Relaxed structures: amorphous In64Zn24Ga12 oxide

A learned potential made each cell by melting and quenching, and DFT then relaxed it at 0 K.

A cell of the glass, with its volume free (Ga5In27O58Zn10), relaxed in r2SCAN+rVV10:
100
Lattice="10.8827 0 0 0 10.8827 0 0 0 10.8827" pbc="T T T"
O 6.828 5.748 0.09
Ga 1.951 0.197 0.19
Zn 9.642 0.856 0.182
O 6.02 3.121 0.229
In 6.888 9.629 0.454
O 9.923 2.725 0.632
In 4.086 2.416 0.759
In 3.589 8.515 0.808
O 7.808 0.633 0.889
O 0.19 10.78 1.007
O 2.03 1.919 1.321
O 3.455 6.486 1.261
O 8.418 8.407 1.28
O 0.685 7.876 1.497
O 0.906 4.796 1.718
O 5.331 9.193 1.746
In 6.346 4.664 1.774
O 2.542 10.051 1.875
O 9.27 5.794 2.069
Zn 10.154 9.345 2.062
O 4.418 3.974 2.312
Zn 7.12 1.601 2.394
In 9.809 3.767 2.367
Ga 0.082 6.472 2.448
O 5.136 1.449 2.472
In 2.769 5.198 2.816
In 1.011 0.825 2.862
O 7.733 3.465 2.931
In 4.168 10.588 2.94
In 8.142 7.316 3.172
O 6.459 6.04 3.368
O 10.171 10.775 3.58
O 10.059 7.995 3.711
O 10.773 2.614 3.915
O 7.5 0.829 4.076
O 2.705 1.054 4.077
In 4.398 2.664 4.126
O 0.857 5.977 4.107
O 3.591 6.532 4.326
O 2.778 3.895 4.453
In 5.369 7.512 4.51
O 7.117 8.62 4.451
Zn 7.31 4.426 4.736
O 4.467 9.494 4.722
In 9.184 1.563 4.921
O 8.565 5.935 5.105
O 1.571 9.44 5.09
In 6.377 10.427 5.182
Ga 10.348 5.741 5.348
In 2 7.474 5.269
In 10.315 9.479 5.25
O 4.93 1.199 5.539
In 1.383 2.989 5.572
O 5.557 3.935 5.59
In 3.073 10.844 5.901
O 8.171 3.081 6.063
O 10.056 0.388 6.361
O 10.74 4.223 6.365
In 4.318 5.298 6.635
O 0.257 6.862 6.604
O 5.852 6.954 6.565
Zn 7.845 6.94 6.7
O 8.862 8.666 6.816
O 7.033 0.288 6.948
O 1.862 1.443 6.877
In 6.283 2.275 6.925
O 2.931 6.888 7.061
O 2.624 4.1 7.231
O 3.938 10.105 7.715
O 0.97 9.358 7.796
In 9.127 3.936 7.867
In 1.172 5.412 7.931
Zn 10.376 8.127 7.904
In 0.354 0.445 8.091
O 8.24 5.809 8.331
In 8.014 10.034 8.291
O 4.728 2.055 8.364
In 2.801 8.504 8.426
Zn 2.844 2.551 8.464
Zn 5.818 7.28 8.585
O 7.493 2.918 8.722
O 5.05 5.364 8.678
Ga 4.692 0.323 9.002
O 10.846 4.165 9.102
O 9.48 0.237 9.238
O 7.234 8.372 9.449
Zn 6.501 4.402 9.532
O 1.413 1.427 9.613
O 1.804 6.599 9.563
O 6.404 10.864 9.629
O 10.125 7.725 9.74
O 4.344 7.834 9.773
Zn 7.126 1.735 10.24
In 3.66 5.731 10.216
O 2.962 3.748 10.277
O 2.031 9.245 10.311
In 8.417 6.869 10.403
Ga 0.826 7.835 10.588
O 3.842 0.488 10.652
In 0.931 3.303 10.825

A cell of the glass, with its volume free (Ga5In27O58Zn10), relaxed in r2SCAN+rVV10:
100
Lattice="10.831 0 0 0 10.831 0 0 0 10.831" pbc="T T T"
Zn 10.695 6.649 0.221
O 1.437 0.242 0.297
O 4.245 1.156 0.304
O 4.699 3.716 0.324
In 10.033 4.002 0.294
O 9.312 10.083 0.26
In 6.06 10.654 0.401
O 2.963 6.731 0.482
In 6.496 4.599 0.659
Ga 4.832 7.618 0.664
O 7.54 1.225 0.828
Zn 1.372 2.153 0.85
O 1.297 4.133 1.194
In 3.127 10.466 1.322
O 6.431 8.715 1.415
In 8.108 7.477 1.478
In 0.083 9.826 1.529
O 9.826 6.062 1.876
O 9.223 3.29 2.029
In 4.45 2.31 2.154
O 6.954 5.763 2.327
Zn 2.404 7.345 2.359
O 4.879 10.814 2.388
O 2.376 1.883 2.529
O 4.361 7.468 2.528
O 1.887 9.273 2.594
O 9.515 8.572 2.701
In 8.21 1.634 2.785
O 6.349 2.844 2.804
Zn 8.556 4.776 2.943
O 10.143 0.443 2.994
O 3.942 4.303 3.106
In 1.886 4.128 3.233
In 5.623 9.106 3.351
O 1.489 6.199 3.682
In 5.105 5.901 3.831
In 10.4 7.037 3.885
Zn 0.799 1.279 3.994
O 7.114 10.694 3.964
In 8.959 9.885 4.3
O 0.574 3.145 4.416
O 6.334 7.526 4.533
Zn 2.41 9.703 4.616
O 8.385 2.502 4.747
O 9.054 5.506 4.659
In 6.386 2.97 4.921
O 4.287 9.434 4.977
O 1.014 8.422 5.202
O 2.098 0.66 5.266
O 9.169 8.044 5.41
Zn 5.683 0.017 5.454
O 4.883 1.715 5.473
O 6.149 4.904 5.485
In 9.893 3.824 5.581
O 3.794 6.367 5.669
O 9.916 10.811 5.846
In 7.609 6.619 5.906
In 1.844 6.729 6.105
Ga 3.162 1.736 6.306
Zn 4.819 8.086 6.304
O 0.475 5.145 6.619
O 3.275 3.528 6.818
In 10.535 9.04 6.827
O 6.142 9.843 6.982
In 4.687 5.132 7.219
In 9.87 1.27 7.414
O 8.993 3.196 7.368
O 5.978 6.893 7.395
O 0.88 2.173 7.499
O 8.344 5.785 7.812
O 3.376 8.488 7.809
O 0.718 7.476 7.888
O 3.402 0.865 8.035
In 1.61 4.031 8.053
Zn 10.228 6.04 8.132
O 8.696 8.808 8.073
O 5.903 3.76 8.323
Ga 7.381 10.203 8.324
Ga 7.744 4.041 8.404
O 0.174 10.377 8.433
In 4.585 9.948 8.58
O 3.01 5.602 8.704
O 8.424 0.823 8.782
In 1.549 0.929 9.108
In 7.235 7.274 9.062
O 5.894 0.679 9.187
In 4.62 2.318 9.369
In 2.318 7.671 9.407
Zn 9.951 9.005 9.622
O 6.474 9.153 9.612
O 2.468 2.892 9.737
O 0.243 5.173 9.688
O 8.069 4.11 10.232
O 10.484 2.068 10.417
O 8.869 7.248 10.395
Ga 8.994 0.976 10.544
O 5.895 6.429 10.551
O 0.721 8.312 10.719
O 3.956 9.11 10.663
In 2.903 4.751 10.754

A cell of the glass, with its volume free (Ga5In27O58Zn10), relaxed in r2SCAN+rVV10:
100
Lattice="10.8588 0 0 0 10.8588 0 0 0 10.8588" pbc="T T T"
Ga 6.876 2.543 0.22
O 4.426 7.732 0.654
In 0.481 9.86 0.707
O 7.381 9.305 0.832
Zn 3.572 9.526 0.759
O 8.764 2.492 0.856
O 4.094 5.043 0.877
O 9.811 5.77 0.892
O 1.369 4.196 1.135
O 6.407 0.932 1.179
Zn 2.856 6.638 1.187
In 8.832 7.613 1.255
O 7.049 6.398 1.374
In 8.537 0.311 1.465
O 3.178 1.006 1.532
In 1.454 2.141 1.525
In 8.438 4.506 1.703
O 10.819 0.71 1.949
O 6.622 3.526 1.864
In 5.874 8.188 2.071
O 1.951 9.288 2.119
O 9.937 8.722 2.625
In 4.918 1.279 2.666
In 5.168 4.749 2.653
O 4.668 9.838 2.779
O 1.883 6.55 2.854
In 0.737 4.848 3.093
Zn 0.771 8.064 3.318
O 4.887 6.736 3.42
O 8.598 0.238 3.48
O 1.009 2.759 3.525
O 4.191 3.13 3.468
O 9.54 4.753 3.462
Ga 2.943 9.984 3.524
O 7.171 8.31 3.805
In 10.468 1.291 4.004
O 6.633 4.995 4.355
O 3.046 0.67 4.548
O 5.784 0.85 4.539
In 9.19 9.294 4.589
O 2.408 8.607 4.685
Zn 6.28 9.789 4.722
Zn 7.572 1.245 4.838
In 3.227 6.691 4.803
Ga 6.394 6.851 4.819
In 2.67 2.791 4.879
O 2.087 4.901 4.987
In 8.367 4.222 5.134
O 9.062 2.312 5.233
O 10.555 7.769 5.227
O 0.11 10.536 5.191
Zn 5.386 4.531 5.933
O 7.933 10.376 5.955
O 4.956 6.448 6.052
In 4.302 0.304 6.234
O 5.144 9.26 6.159
O 7.581 7.181 6.261
O 1.144 2.366 6.395
In 1.258 8.664 6.436
O 3.914 3.436 6.565
O 9.5 4.945 6.648
Zn 9.522 6.896 6.569
Zn 2.446 4.757 6.981
O 2.196 6.87 7.033
In 0.552 0.515 7.131
O 6.883 3.923 7.051
O 2.516 10.437 7.241
O 5.66 1.223 7.472
In 10.654 3.491 7.51
In 6.068 8.008 7.595
In 7.669 0.615 7.713
O 10.781 9.495 7.81
O 9.708 1.527 7.978
In 5.25 3.107 8.347
O 1.303 4.567 8.539
In 7.978 5.106 8.453
O 9.536 6.863 8.528
Ga 3.052 6.746 8.693
O 4.283 8.064 8.701
O 7.325 9.566 8.756
Zn 3.364 9.7 8.831
O 4.072 5.181 8.895
O 6.805 6.696 9.078
In 9.315 8.925 9.138
O 9.613 4.055 9.34
O 7.306 1.242 9.703
O 3.957 2.562 9.843
O 6.564 3.999 9.909
In 10.84 5.924 9.93
In 9.946 1.985 10.061
O 1.178 2.046 10.245
In 2.628 4.11 10.246
O 1.988 6.53 10.238
O 4.687 10.442 10.174
Zn 3.093 0.978 10.334
O 2.113 10.08 10.294
Ga 6.488 10.463 10.351
In 5.518 5.963 10.481
O 9.629 10.737 10.519
O 10.375 8.146 10.757

A cell of the glass, with its volume free (Ga5In27O58Zn10), relaxed in r2SCAN+rVV10:
100
Lattice="10.8328 0 0 0 10.8328 0 0 0 10.8328" pbc="T T T"
O 7.904 8.549 0.041
O 5.042 7.896 0.103
In 2.533 2.17 0.219
O 10.781 8.459 0.179
O 9.41 3.268 0.33
O 8.672 0.349 0.424
In 0.071 4.95 0.474
O 6.262 2.902 0.748
O 4.248 5.436 0.661
O 5.86 0.12 0.781
Zn 9.216 7.317 0.943
O 1.487 3.641 1.324
O 2.807 9.589 1.324
In 10.087 1.563 1.414
In 7.761 4.407 1.468
O 1.275 6.25 1.662
In 7.378 9.793 1.713
Zn 2.794 5.1 1.793
In 5.192 6.882 1.939
Zn 5.297 1.696 1.995
O 3.385 1.822 2.041
O 9.465 5.624 1.964
In 1.469 8.198 1.953
Zn 2.272 0.158 2.487
O 8.781 8.391 2.697
O 0.692 1.335 2.823
O 6.701 5.807 2.894
O 8.767 0.23 3.037
O 6.043 8.644 2.981
O 3.484 7.37 3.146
O 8.086 3.249 3.153
O 0.737 9.584 3.294
In 1.737 3.007 3.431
Ga 9.801 9.621 3.635
O 3.249 4.528 3.666
Zn 10.267 5.625 3.745
O 5.81 1.449 3.852
Zn 7.493 7.501 3.946
O 3.319 10.557 4.097
In 7.864 1.544 4.336
O 0.742 6.933 4.397
In 4.471 8.819 4.381
O 0.242 4.013 4.545
In 7.431 4.635 4.613
In 2.617 6.22 4.78
O 2.881 2.062 5.012
O 8.754 6.202 4.985
Ga 4.523 0.913 5.073
In 1.68 0.306 5.449
In 4.113 3.723 5.527
O 9.698 9.135 5.462
O 5.74 4.956 5.738
O 10.661 1.182 5.793
O 8.289 3.073 5.832
O 6.785 7.983 5.845
Ga 0.391 8.067 5.776
O 3.881 7.452 5.963
O 1.778 9.15 6.046
O 4.85 10.147 6.045
O 7.639 0.413 6.118
In 10.469 3.265 6.38
O 2.548 4.793 6.385
O 5.076 2.147 6.547
In 8.623 7.399 6.791
In 9.532 10.753 7.014
In 5.491 6.586 7.068
In 6.522 9.79 7.248
In 7.125 2.186 7.343
O 10.657 7.203 7.313
O 2.698 0.346 7.393
In 3.334 9.054 7.446
O 1.071 2.562 8.087
O 9.66 4.139 8.128
O 8.42 9.198 8.063
O 7.387 6.388 8.158
Zn 4.209 1.372 8.289
O 5.284 8.471 8.329
In 2.424 4.291 8.354
O 0.15 10.206 8.5
O 6.031 0.66 8.64
O 8.781 1.294 8.606
O 4.414 5.541 8.597
Ga 1.439 0.686 8.803
O 7.031 3.472 8.98
Ga 8.323 5.045 9.123
O 2.533 8.185 9.179
Zn 10.137 2.59 9.293
In 0.579 7.335 9.265
O 3.717 3.019 9.482
O 1.615 5.533 9.77
Zn 6.662 7.498 9.8
O 3.122 0.465 9.861
In 9.447 9.754 9.914
O 9.675 6.14 10.019
Zn 3.582 6.728 9.969
In 5.381 4.289 10.079
In 7.159 1.471 10.253
O 0.606 1.404 10.467
O 7.081 5.548 10.639
In 4.249 9.794 10.74

A cell of the glass, with its volume free (Ga5In27O58Zn10), relaxed in r2SCAN+rVV10:
100
Lattice="10.8622 0 0 0 10.8622 0 0 0 10.8622" pbc="T T T"
In 5.317 5.468 0.038
O 0.551 1.362 0.105
In 5.051 10.032 0.194
O 3.343 0.31 0.668
O 1.247 6.502 0.665
O 9.246 6.643 0.79
O 8.988 10.602 0.82
Zn 7.028 2.743 0.853
O 6.766 9.11 1.061
O 3.854 8.578 1.181
O 0.935 9.009 1.175
In 1.153 4.511 1.335
Zn 3.712 2.05 1.352
In 9.858 1.694 1.685
O 4.449 5.85 1.822
O 7.134 4.448 1.934
Ga 8.719 5.296 1.979
O 10.086 3.859 2.099
Ga 7.625 10.477 2.186
O 2.386 3.199 2.337
In 10.764 7.407 2.284
O 7.786 1.551 2.403
In 2.406 9.609 2.537
Zn 4.877 7.606 2.62
O 5.027 2.617 2.737
O 1.027 5.687 3.145
O 0.109 0.774 3.184
In 3.963 4.431 3.207
O 6.059 10.332 3.36
O 2.953 0.436 3.508
O 9.268 6.216 3.492
O 8.6 9.543 3.567
In 6.99 3.204 3.676
Zn 1.659 1.867 3.768
O 3.398 8.108 3.818
O 0.694 8.594 3.872
O 6.204 7.612 4.132
In 4.837 0.92 4.206
In 10.347 4.452 4.26
Ga 7.031 9.22 4.524
O 5.71 4.771 4.609
In 10.355 10.185 4.556
In 1.86 6.858 4.676
O 8.64 3.447 4.883
O 3.078 5.039 4.967
O 0.674 2.869 5.175
O 6.22 2.051 5.304
O 3.416 2.168 5.527
Ga 6.252 6.339 5.473
Zn 4.13 8.475 5.597
O 0.366 5.667 5.85
O 4.444 10.359 5.978
O 9.461 0.585 6.089
In 4.575 3.8 6.152
Zn 1.705 4.124 6.166
O 7.17 9.475 6.324
O 2.474 7.811 6.448
O 1.433 10.772 6.414
In 7.968 2.183 6.471
O 7.676 6.012 6.539
O 10.211 8.646 6.532
Ga 3.091 0.694 6.593
Zn 0.254 1.546 6.629
In 9.606 6.625 6.636
O 5.031 7.052 6.733
O 2.988 4.497 7.548
In 8.877 9.9 7.543
O 5.944 3.818 7.631
In 1.199 8.973 7.596
In 5.716 10.311 7.704
Zn 3.048 6.42 7.76
O 8.941 3.254 7.952
O 6.878 1.172 8.077
O 3.944 0.972 8.241
O 1.246 2.212 8.238
In 7.586 4.848 8.486
O 9.353 5.938 8.558
Zn 5.405 7.449 8.618
O 1.465 7.198 8.785
O 9.803 0.387 8.895
In 5.31 2.42 9.115
O 4.677 9.179 9.141
O 7.408 9.573 9.053
Zn 2.238 3.865 9.166
In 10.331 2.58 9.389
O 1.75 9.847 9.424
O 3.929 6.435 9.648
O 6.762 6.589 9.745
O 9.903 8.462 9.661
In 2.371 1.003 9.774
In 7.937 0.629 9.942
In 10.731 6.422 9.927
O 0.595 4.285 10.139
O 6.406 3.886 10.199
O 3.532 2.909 10.303
In 2.555 7.915 10.525
In 8.016 8.12 10.522
In 10.79 10.151 10.584
O 6.032 1.094 10.773
O 8.779 2.418 10.795

A cell of the glass, with its volume free (Ga5In27O59Zn11), relaxed in r2SCAN+rVV10:
102
Lattice="10.9332 0 0 0 10.9332 0 0 0 10.9332" pbc="T T T"
In 0.83 0.308 0.056
O 9.732 0.374 0.204
In 5.935 8.92 0.257
O 7.234 2.381 0.522
Zn 0.624 6.421 0.627
O 4.827 7.178 0.625
O 8.141 8.095 0.568
O 4.634 4.354 0.765
O 1.919 4.494 0.903
In 3.015 8.478 0.878
O 6.886 10.585 0.927
Zn 8.74 9.963 1.06
In 0.083 3.558 1.16
O 7.358 5.121 1.275
O 4.283 1.497 1.353
O 1.853 10.134 1.44
Ga 6.135 1.183 1.537
O 1.17 1.787 1.634
Zn 8.672 6.523 1.741
O 10.354 5.508 1.93
In 5.563 5.84 2.046
O 1.38 7.556 2.115
In 7.898 3.406 2.323
In 3.291 3.489 2.265
O 4.307 9.307 2.341
In 3.258 0.218 2.745
O 9.911 10.18 2.723
O 9.821 2.815 2.81
Zn 0.721 9.188 2.862
O 6.656 1.883 3.19
In 0.099 1.055 3.285
O 5.053 4.233 3.485
O 2.464 5.124 3.563
In 0.636 6.261 3.585
O 8.455 7.126 3.557
O 6.834 9.74 3.85
O 2.715 2.253 3.905
O 5.545 6.837 3.939
In 8.758 9.08 4.046
O 1.619 10.66 4.066
O 7.937 4.345 4.288
In 4.983 8.862 4.326
O 4.525 0.065 4.534
Zn 4.052 5.718 4.498
O 0.014 8.093 4.631
Zn 6.559 0.483 4.684
In 6.193 3.36 5.035
O 0.278 4.757 5.003
In 9.627 3.398 5.053
Zn 2.025 3.809 5.076
O 10.405 1.521 5.191
In 7.394 6.387 5.181
O 3.131 8.094 5.285
Zn 1.626 9.332 5.484
In 3.224 1.159 5.737
O 7.529 1.775 5.885
O 8.59 9.667 6.053
O 3.357 5.267 6.258
O 4.861 2.465 6.381
O 9.169 6.283 6.529
O 6.523 7.859 6.486
O 6.564 4.965 6.579
In 9.434 0.537 6.725
O 2.088 2.662 6.731
In 10.081 8.19 6.736
Zn 0.098 5.437 6.839
Ga 2.821 6.973 6.754
O 0.284 9.959 6.758
O 5.769 10.485 7.137
O 2.83 10.625 7.215
O 10.081 3.772 7.257
O 1.021 7.054 7.322
Ga 7.295 9.363 7.607
In 6.324 1.514 7.738
In 3.767 3.69 7.744
In 8.322 4.74 7.849
In 5.825 6.683 8.111
O 3.858 7.563 8.117
Ga 1.218 10.841 8.175
O 10.66 1.132 8.312
In 4.308 9.579 8.34
O 7.994 0.323 8.361
O 8.865 8.565 8.425
In 0.752 2.941 8.61
O 7.525 3.054 8.8
O 2.125 4.466 8.829
O 4.891 5.027 9.023
O 6.227 8.608 9.11
O 4.895 2.247 9.207
Zn 0.885 7.789 9.201
O 7.524 5.984 9.311
O 2.007 1.311 9.554
O 1.104 9.635 9.558
In 8.832 1.656 9.833
Ga 8.681 7.389 9.818
O 10.383 6.729 10.018
O 10.259 3.191 10.218
Zn 3.803 1.071 10.328
In 6.171 3.836 10.278
In 3.247 5.351 10.388
O 4.134 10.003 10.393
O 2.194 7.102 10.481
